Relaxed surfaces of NaFeO2 (P31c)

Miller indices refer to the conventional cell with roughly a = 8.9 Å, c = 5.8 Å. A slab's termination, or an adsorbate's site, needn't be the most stable one. Unless it was free, the lattice is the bulk crystal's, which may come from another functional.

A (10-10) slab (12 Fe, 12 Na and 24 O atoms), relaxed in r2SCAN with the first 20 atoms held:
48
Lattice="5.7464 0 0 -0.0074 8.7987 0 0 0 29.5235" pbc="T T F"
Na 1.881 3.894 12.133
O 1.135 1.78 12.211
O 0.216 5.54 12.207
Fe 1.486 6.896 12.214
O 3.089 6.003 12.475
Na 4.765 2.387 13.016
O 1.162 7.911 13.733
Fe 1.496 0.934 13.857
Na 4.754 6.886 13.866
O 3.105 1.61 14.48
O 0.234 1.609 15.043
Na 1.892 6.869 15.613
Fe 4.371 0.928 15.66
O 4.008 7.87 15.739
Na 1.906 2.372 16.49
O 0.232 5.985 17.015
O 4.046 1.725 17.299
O 3.107 5.498 17.297
Fe 4.369 6.863 17.292
Na 4.78 3.864 17.354
O 0.76 5.071 7.949
Na 1.608 2.992 8.037
O 3.823 3.455 8.147
Fe 4.794 5.004 8.253
Na 1.954 6.481 9.11
O 0.227 1.658 9.415
O 4.164 6.121 9.594
Fe 4.308 2.428 9.664
Na 4.797 8.28 9.738
O 3.145 1.027 9.81
Fe 1.481 0.917 10.561
O 1.144 7.889 10.685
O 4.032 3.514 11.166
Fe 4.367 5.326 11.297
Fe 1.507 5.304 18.193
O 1.167 3.495 18.334
O 4.039 7.86 18.813
Fe 4.362 0.895 18.934
O 0.266 1.046 19.717
Na 1.918 8.275 19.756
Fe 1.449 2.428 19.853
O 1.284 6.133 19.919
O 3.101 1.618 20.079
Na 4.837 6.456 20.411
Fe 1.973 4.95 21.208
O 1.015 3.426 21.342
Na 4.531 2.911 21.435
O 3.683 4.978 21.544

A (11-20) slab (18 Fe, 18 Na and 36 O atoms), relaxed in r2SCAN with the first 28 atoms held:
72
Lattice="5.7464 0 0 -0.0221 15.2664 0 0 0 28.0373" pbc="T T F"
O 4.035 1.001 11.809
O 4.031 4.049 11.824
O 1.147 11.19 11.829
O 1.113 14.261 11.845
Na 1.881 0.864 12.834
Fe 4.359 2.517 12.83
Fe 1.474 12.705 12.847
Na 4.743 14.384 12.846
Na 4.765 5.873 12.941
Na 1.877 9.347 12.936
O 3.994 10.15 13.545
O 1.158 5.062 13.585
O 0.216 2.253 13.722
O 3.092 7.318 13.709
O 0.218 7.881 13.709
O 3.083 12.979 13.725
O 3.089 2.519 14.185
O 0.212 12.696 14.212
Fe 1.486 3.423 14.405
Fe 1.483 6.699 14.387
Fe 4.354 8.502 14.387
Fe 4.349 11.798 14.406
Na 4.754 2.588 15.831
Na 1.884 12.633 15.846
O 1.162 3.543 16.228
O 1.128 6.614 16.244
O 4.028 8.621 16.209
O 4.024 11.669 16.224
O 0.852 6.433 7.568
O 3.716 8.745 7.584
Na 4.386 6.651 7.72
Na 1.505 8.533 7.744
Fe 1.546 5.26 8.641
Fe 4.4 9.928 8.649
Na 1.33 1.994 8.897
Na 4.209 13.227 8.908
O 3.494 2.545 9.261
O 3.235 5.418 9.313
O 0.357 9.82 9.299
O 0.659 12.689 9.288
O 5.68 0.303 9.369
O 2.793 14.903 9.374
O 0.439 4.174 9.639
O 3.311 11.056 9.618
Fe 4.042 0.874 9.955
Fe 4.331 4.047 9.97
Fe 1.452 11.189 9.968
Fe 1.149 14.339 9.951
Na 1.833 4.563 11.505
Na 4.692 10.675 11.5
Na 4.557 6.521 16.997
Na 1.665 8.693 17.045
Fe 1.479 4.965 17.341
Fe 4.325 10.224 17.319
Na 4.708 13.521 17.422
Na 1.853 1.695 17.456
O 4.215 1.839 17.733
O 1.273 13.335 17.727
O 3.243 4.795 17.901
O 0.32 10.386 17.942
Fe 4.39 3.573 18.7
O 0.334 4.353 18.704
O 3.149 10.801 18.666
Fe 1.474 11.619 18.696
Fe 1.63 14.238 19.348
O 0.66 0.575 19.402
Fe 4.531 0.892 19.356
O 3.509 14.557 19.365
O 3.946 2.509 20.221
Na 4.378 12.363 20.204
O 1.042 12.648 20.222
Na 1.526 2.751 20.258

A (10-11) slab (18 Fe, 18 Na and 36 O atoms), relaxed in r2SCAN with the first 26 atoms held:
72
Lattice="8.7987 0 0 4.3812 9.5477 0 0 0 28.3158" pbc="T T F"
Na 6.317 7.347 11.718
O 11.577 8.978 12.004
Na 10.815 6.652 12.253
Na 6.42 1.598 12.452
O 9.703 4.751 12.765
O 3.268 2.966 12.925
Na 1.922 0.915 12.957
Fe 7.884 5.046 12.952
O 5.318 8.518 13.486
O 7.029 3.513 13.66
O 7.689 6.73 13.7
Fe 12.26 8.795 13.724
Fe 1.914 3.724 13.945
Na 4.916 4.025 14.211
O 11.463 7.29 14.449
O 7.2 0.708 14.641
O 9.697 2.316 14.599
Fe 6.325 7.493 14.706
Fe 7.875 2.414 14.936
Na 9.325 7.688 15.07
O 2.808 4.478 15.384
O 5.311 6.083 15.358
Fe 3.489 6.178 15.694
O 7.204 8.68 15.827
Na 1.941 1.251 16.312
O 7.201 2.883 16.598
Na 1.615 3.299 7.843
O 10.862 5.503 7.921
O 1.069 1.213 8.321
Na 9.996 7.63 8.336
Na 6.339 6.919 8.62
Fe 8.139 1.471 8.758
O 7.875 8.603 8.753
O 7.007 0.02 9.001
O 7.754 3.218 9.116
O 5.058 5.161 9.144
Fe 3.245 5.358 9.145
Fe 2.136 0.089 9.39
Na 4.959 0.579 9.719
O 2.662 3.809 9.881
Fe 6.317 4.032 10.023
O 11.558 6.799 10.119
O 5.264 8.416 10.069
Fe 12.258 8.512 10.337
Na 9.319 4.338 10.477
O 2.887 1.005 10.836
O 5.342 2.64 10.756
Fe 3.525 2.707 11.117
O 7.204 5.183 11.203
Na 6.368 0.598 16.825
Na 6.328 5.057 17.058
O 9.739 8.179 17.365
O 3.388 6.426 17.534
Fe 7.922 8.546 17.553
Na 2.211 4.241 17.739
O 9.725 2.396 18.036
O 3.335 0.687 18.255
Fe 7.915 2.751 18.295
O 7.093 7.028 18.352
Fe 10.819 7.191 18.519
O 6.987 1.275 19.014
Na 5.05 7.468 18.997
O 7.178 4.184 19.187
Fe 8.123 5.721 19.157
Fe 2.042 1.529 19.334
O 9.932 5.733 19.271
Na 4.925 2.061 19.477
O 11.748 7.979 19.923
Fe 7.934 0.123 20.03
O 0.91 0.239 20.067
O 2.965 2.855 20.114
Na 2.232 4.709 20.864

A (2-1-12) slab (30 Fe, 30 Na and 60 O atoms, net moment 0.6 μB), relaxed in r2SCAN with the first 48 atoms held:
120
Lattice="10.5049 0 0 0.0265 15.2663 0 0 0 27.8341" pbc="T T F"
O 8.3 0.999 11.969
O 3.036 3.554 11.979
O 8.294 4.047 11.977
O 3.012 6.626 11.964
O 0.946 0.25 12.224
O 6.211 7.321 12.225
O 0.946 9.889 12.223
O 6.206 12.982 12.233
Na 9.025 10.23 12.364
Na 3.774 12.642 12.387
O 5.798 2.523 12.476
O 0.533 5.067 12.5
Fe 7.627 2.515 12.799
Fe 2.366 5.071 12.811
O 6.847 10.151 12.894
O 1.582 12.696 12.941
Na 2.595 8.495 13.131
Na 7.853 14.382 13.144
Na 2.503 1.712 13.194
Na 7.763 5.871 13.205
Fe 6.335 8.503 13.653
Fe 1.07 11.057 13.661
Fe 6.325 11.799 13.663
Fe 1.092 14.333 13.653
O 4.631 8.625 14.375
O 9.872 11.181 14.386
O 4.624 11.674 14.384
O 9.847 14.252 14.37
O 7.755 2.249 14.63
O 2.51 5.342 14.639
O 7.781 7.877 14.63
O 2.541 14.947 14.631
Na 5.329 2.59 14.77
Na 0.078 5.002 14.794
O 2.129 10.149 14.883
O 7.368 12.693 14.906
Fe 3.957 10.142 15.206
Fe 9.201 12.697 15.218
O 3.151 2.511 15.3
O 8.391 5.056 15.347
Na 9.404 0.855 15.538
Na 4.157 6.741 15.551
Na 9.338 9.338 15.6
Na 4.094 13.497 15.611
Fe 2.639 0.863 16.06
Fe 7.879 3.417 16.068
Fe 2.629 4.159 16.07
Fe 7.901 6.693 16.06
Na 5.755 9.891 7.939
Na 0.453 13.166 7.995
O 7.919 9.373 8.075
O 2.636 13.603 8.23
O 8.884 12.439 8.299
O 3.69 10.495 8.524
Fe 8.312 10.818 8.945
Na 9.484 7.911 8.987
Fe 3.04 12.138 9.001
Na 4.325 15.021 9.019
Fe 3.174 8.905 9.325
Fe 8.405 13.905 9.255
O 1.404 8.571 9.549
O 6.61 14.327 9.496
O 1.399 11.695 9.623
O 6.664 11.194 9.67
O 4.625 7.99 9.852
O 9.866 14.791 9.876
O 4.361 1.87 10.05
Na 2.142 2.461 10.142
O 9.596 5.772 10.09
Na 7.389 5.153 10.158
O 9.452 10.081 10.184
O 4.183 12.813 10.197
Fe 0.767 10.114 10.392
Fe 6.044 12.761 10.408
O 10.489 2.622 10.618
O 5.229 4.964 10.648
Na 6.329 0.903 10.766
Na 1.016 6.751 10.849
Na 6.353 9.252 10.818
Na 1.081 13.603 10.85
Fe 9.994 0.908 11.176
Fe 4.681 3.261 11.179
Fe 9.931 4.346 11.176
Fe 4.76 6.647 11.196
O 6.186 3.337 16.849
O 0.937 4.224 16.848
O 1.017 1.074 16.983
O 6.229 6.537 16.986
O 4.079 9.816 17.009
O 9.36 13.044 17.015
O 3.891 0.109 17.154
O 9.143 7.443 17.167
Na 1.757 9.978 17.242
O 8.884 2.444 17.304
Fe 0.175 2.651 17.323
Fe 5.425 4.91 17.307
O 3.624 5.117 17.315
Na 7.028 12.854 17.257
O 9.806 10.22 17.717
O 4.588 12.614 17.829
Na 6.882 1.503 18.062
Na 1.626 6.05 18.087
Fe 4.924 10.777 18.283
Fe 10.179 12.044 18.281
O 6.722 10.494 18.445
Na 6.845 8.08 18.486
Fe 9.969 8.383 18.51
O 1.473 12.284 18.477
Fe 4.741 14.461 18.518
Na 1.615 14.719 18.454
O 6.512 14.708 18.737
O 1.225 8.114 18.758
Fe 8.4 10.401 19.164
Fe 3.128 12.383 19.254
O 8.687 8.724 19.826
O 3.839 10.773 19.82
O 9.077 12.004 19.802
O 3.398 14.113 19.824
Na 2.372 9.203 20.227
Na 7.617 13.58 20.219

A (2-1-12) slab (30 Fe, 30 Na and 60 O atoms, net moment 1 μB), relaxed in r2SCAN with the first 48 atoms held:
120
Lattice="10.5049 0 0 0.0265 15.2663 0 0 0 27.8341" pbc="T T F"
O 8.3 0.999 11.969
O 3.036 3.554 11.979
O 8.294 4.047 11.977
O 3.012 6.626 11.964
O 0.946 0.25 12.224
O 6.211 7.321 12.225
O 0.946 9.889 12.223
O 6.206 12.982 12.233
Na 9.025 10.23 12.364
Na 3.774 12.642 12.387
O 5.798 2.523 12.476
O 0.533 5.067 12.5
Fe 7.627 2.515 12.799
Fe 2.366 5.071 12.811
O 6.847 10.151 12.894
O 1.582 12.696 12.941
Na 2.595 8.495 13.131
Na 7.853 14.382 13.144
Na 2.503 1.712 13.194
Na 7.763 5.871 13.205
Fe 6.335 8.503 13.653
Fe 1.07 11.057 13.661
Fe 6.325 11.799 13.663
Fe 1.092 14.333 13.653
O 4.631 8.625 14.375
O 9.872 11.181 14.386
O 4.624 11.674 14.384
O 9.847 14.252 14.37
O 7.755 2.249 14.63
O 2.51 5.342 14.639
O 7.781 7.877 14.63
O 2.541 14.947 14.631
Na 5.329 2.59 14.77
Na 0.078 5.002 14.794
O 2.129 10.149 14.883
O 7.368 12.693 14.906
Fe 3.957 10.142 15.206
Fe 9.201 12.697 15.218
O 3.151 2.511 15.3
O 8.391 5.056 15.347
Na 9.404 0.855 15.538
Na 4.157 6.741 15.551
Na 9.338 9.338 15.6
Na 4.094 13.497 15.611
Fe 2.639 0.863 16.06
Fe 7.879 3.417 16.068
Fe 2.629 4.159 16.07
Fe 7.901 6.693 16.06
Na 5.715 9.782 8.003
Na 0.442 13.168 8.017
O 7.903 9.345 8.142
O 2.629 13.6 8.233
O 8.881 12.414 8.373
O 3.676 10.493 8.543
Na 9.517 7.901 9.007
Fe 8.295 10.798 8.967
Fe 3.037 12.132 9
Na 4.318 15.008 9.02
Fe 3.161 8.889 9.342
Fe 8.403 13.924 9.284
O 1.379 8.562 9.546
O 6.602 14.324 9.498
O 1.395 11.698 9.629
O 6.653 11.186 9.657
O 4.646 7.987 9.836
O 9.88 14.803 9.872
O 4.358 1.87 10.068
Na 2.138 2.46 10.144
O 9.596 5.772 10.1
Na 7.385 5.169 10.168
O 9.447 10.085 10.181
O 4.182 12.815 10.2
Fe 0.774 10.112 10.389
Fe 6.038 12.759 10.408
O 10.491 2.628 10.627
O 5.228 4.959 10.661
Na 6.324 0.896 10.775
Na 6.332 9.256 10.835
Na 1.02 6.752 10.855
Na 1.087 13.605 10.85
Fe 9.997 0.909 11.178
Fe 4.68 3.262 11.186
Fe 9.931 4.346 11.18
Fe 4.759 6.655 11.189
O 6.186 3.334 16.848
O 0.937 4.229 16.847
O 1.02 1.075 16.984
O 6.231 6.538 16.987
O 4.079 9.815 17.009
O 9.36 13.043 17.015
O 3.894 0.109 17.151
O 9.145 7.443 17.165
Na 1.757 9.978 17.242
O 8.886 2.445 17.303
Fe 0.177 2.654 17.319
Fe 5.428 4.909 17.305
O 3.627 5.116 17.314
Na 7.028 12.853 17.258
O 9.807 10.22 17.717
O 4.589 12.614 17.828
Na 6.889 1.501 18.063
Na 1.633 6.05 18.091
Fe 4.925 10.777 18.283
Fe 10.179 12.044 18.281
O 6.722 10.495 18.445
Na 6.843 8.079 18.489
Fe 9.97 8.382 18.509
O 1.474 12.286 18.478
Fe 4.742 14.462 18.517
Na 1.614 14.722 18.459
O 6.513 14.707 18.735
O 1.226 8.113 18.759
Fe 8.401 10.4 19.164
Fe 3.129 12.384 19.252
O 8.688 8.723 19.825
O 3.838 10.773 19.819
O 9.078 12.003 19.802
O 3.4 14.114 19.823
Na 2.372 9.203 20.227
Na 7.617 13.579 20.219
